Relaxed structures: Pm-3m ErMg(110) on Fm-3m CeO2(110)

1 cell of ErMg(110) on 1 of CeO2(110), with [001] along [1-10]; the film is strained by +2.3% and +2.3% in the plane and −0.9% along its normal. The learned potential PET-MAD placed the film on the substrate, for up to three pairs of terminations. DFT then relaxed up to 6 Å on each side of the interface, with the rest of the substrate held and the rest of the film rigid, and the same atoms of each slab alone.

The interface (10 Ce, 5 Er, 5 Mg and 20 O atoms), relaxed in r2SCAN+rVV10:
40
Lattice="3.8341 0 0 0 5.4222 0 0 0 44.8" pbc="T T F"
O 0 1.415 7.037
O 3.826 3.987 7.042
Ce 1.918 2.706 7.166
Ce 0.001 5.419 8.801
O 1.92 1.36 8.912
O 1.917 4.057 8.913
O 0.001 1.354 10.829
O 3.833 4.06 10.828
Ce 1.918 2.711 10.873
Ce 0 0 12.737
O 1.917 1.355 12.737
O 1.917 4.067 12.737
O 0 1.355 14.654
Ce 1.917 2.711 14.654
O 0 4.067 14.654
Ce 0 0 16.571
O 1.917 1.355 16.571
O 1.917 4.067 16.571
O 0 1.355 18.488
Ce 1.917 2.711 18.488
O 0 4.067 18.488
Ce 0 0 20.367
O 1.917 1.361 20.448
O 1.917 4.061 20.448
Ce 1.917 2.711 22.326
O 0 1.35 22.395
O 0 4.07 22.395
Ce 0 0 24.134
O 1.917 1.364 24.459
O 1.917 4.057 24.46
Er 1.918 2.71 26.067
Mg 0.002 0 27.451
Mg 0.002 2.708 29.291
Er 1.919 5.418 29.905
Er 1.919 2.71 32.36
Mg 0.003 5.421 32.36
Mg 0.003 2.71 34.983
Er 1.915 5.42 35.068
Er 1.918 2.7 37.563
Mg 0.001 5.412 37.726

The strained slab of Pm-3m ErMg(110) alone (5 Er and 5 Mg atoms), relaxed in r2SCAN+rVV10:
10
Lattice="3.8341 0 0 0 5.4222 0 0 0 24" pbc="T T F"
Mg 0.004 5.42 6.624
Er 1.922 2.709 6.926
Er 1.921 5.421 9.269
Mg 0.004 2.71 9.453
Mg 0.004 0 12.002
Er 1.921 2.711 12.002
Mg 0.005 2.712 14.625
Er 1.917 5.421 14.71
Er 1.92 2.701 17.205
Mg 0.003 5.413 17.367
